Relaxed crystal structures

CdSe2O5 (Pbcn), relaxed in r2SCAN+rVV10:
{"group": "Pbcn", "cell": {"a": 6.809, "b": 10.888, "c": 6.602}, "sites": [["Cd", "4c", 0, 0.0566, 0.25], ["Se", "8d", 0.3757, 0.1568, 0.9548], ["O", "4c", 0, 0.4274, 0.25], ["O", "8d", 0.1745, 0.0661, 0.9587], ["O", "8d", 0.2039, 0.219, 0.3337]]}

PbSe2O5 (C2/c), relaxed in r2SCAN+rVV10:
{"group": "C2/c", "cell": {"a": 8.123, "b": 12.405, "c": 6.371, "beta": 123.97}, "sites": [["Pb", "4e", 0, 0.1006, 0.25], ["Se", "8f", 0.1301, 0.3607, 0.1043], ["O", "4e", 0, 0.4079, 0.25], ["O", "8f", 0.3241, 0.4434, 0.2785], ["O", "8f", 0.2215, 0.2411, 0.2363]]}

PbSe2O5 (P21/c), relaxed in r2SCAN+rVV10:
{"group": "P2_1/c", "cell": {"a": 4.506, "b": 9.436, "c": 12.311, "beta": 111.1}, "sites": [["Pb", "4e", 0.053, 0.0441, 0.3447], ["Se", "4e", 0.3469, 0.6433, 0.5774], ["Se", "4e", 0.4057, 0.2497, 0.1163], ["O", "4e", 0.2014, 0.7323, 0.8431], ["O", "4e", 0.2676, 0.0896, 0.5573], ["O", "4e", 0.3198, 0.1545, 0.9756], ["O", "4e", 0.3758, 0.6923, 0.1312], ["O", "4e", 0.4738, 0.0427, 0.8063]]}

ZrAs2O5 (C2/c), relaxed in r2SCAN:
{"group": "C2/c", "cell": {"a": 8.109, "b": 10.973, "c": 5.898, "beta": 117.23}, "sites": [["Zr", "4e", 0, 0.0854, 0.25], ["As", "8f", 0.1401, 0.3611, 0.1144], ["O", "4e", 0, 0.422, 0.25], ["O", "8f", 0.3514, 0.4382, 0.3464], ["O", "8f", 0.1732, 0.2122, 0.2401]]}

HfAs2O5 (C2/c), relaxed in r2SCAN:
{"group": "C2/c", "cell": {"a": 8.092, "b": 10.892, "c": 5.859, "beta": 117.26}, "sites": [["Hf", "4e", 0, 0.0837, 0.25], ["As", "8f", 0.1396, 0.3599, 0.1133], ["O", "4e", 0, 0.4221, 0.25], ["O", "8f", 0.3525, 0.4383, 0.3469], ["O", "8f", 0.1738, 0.2106, 0.2415]]}

SnAs2O5 (C2/c), relaxed in r2SCAN:
{"group": "C2/c", "cell": {"a": 8.058, "b": 10.621, "c": 5.865, "beta": 118.53}, "sites": [["Sn", "4e", 0, 0.0773, 0.25], ["As", "8f", 0.1326, 0.3541, 0.1056], ["O", "4e", 0, 0.4187, 0.25], ["O", "8f", 0.3557, 0.4348, 0.3404], ["O", "8f", 0.1852, 0.2037, 0.2452]]}

CaSe2O5 (C2/c), relaxed in r2SCAN:
{"group": "C2/c", "cell": {"a": 8.19, "b": 11.621, "c": 6.187, "beta": 119.67}, "sites": [["Ca", "4e", 0, 0.0854, 0.25], ["Se", "8f", 0.1419, 0.3593, 0.1204], ["O", "4e", 0, 0.4173, 0.25], ["O", "8f", 0.3357, 0.4341, 0.3118], ["O", "8f", 0.1905, 0.2257, 0.2259]]}

ZrAs2O5 (P-1), relaxed in r2SCAN+rVV10:
{"group": "P-1", "cell": {"a": 6.782, "b": 6.781, "c": 5.839, "alpha": 106.09, "beta": 105.9, "gamma": 107.66}, "sites": [["Zr", "2i", 0.9213, 0.0955, 0.2501], ["As", "2i", 0.7623, 0.5001, 0.1176], ["As", "2i", 0.5035, 0.2183, 0.4047], ["O", "2i", 0.6134, 0.4519, 0.3251], ["O", "2i", 0.9184, 0.7936, 0.3377], ["O", "2i", 0.2163, 0.0996, 0.1541], ["O", "2i", 0.9596, 0.3912, 0.2176], ["O", "2i", 0.6182, 0.0451, 0.2543]]}

As2O5Te (C2/c), relaxed in r2SCAN:
{"group": "C2/c", "cell": {"a": 9.553, "b": 10.708, "c": 7.347, "beta": 130.76}, "sites": [["Te", "4e", 0, 0.0742, 0.25], ["As", "8f", 0.1118, 0.3478, 0.1482], ["O", "4e", 0, 0.4114, 0.25], ["O", "8f", 0.3332, 0.4081, 0.3739], ["O", "8f", 0.1622, 0.1895, 0.2713]]}

CdSe2O5 (P21/c), relaxed in r2SCAN+rVV10:
{"group": "P2_1/c", "cell": {"a": 4.765, "b": 9.03, "c": 12.631, "beta": 117.66}, "sites": [["Cd", "4e", 0.0878, 0.0019, 0.3669], ["Se", "4e", 0.4587, 0.6676, 0.5909], ["Se", "4e", 0.3582, 0.2273, 0.109], ["O", "4e", 0.2642, 0.7244, 0.8446], ["O", "4e", 0.1553, 0.1196, 0.538], ["O", "4e", 0.273, 0.1244, 0.9721], ["O", "4e", 0.5723, 0.6602, 0.1411], ["O", "4e", 0.3712, 0.056, 0.791]]}
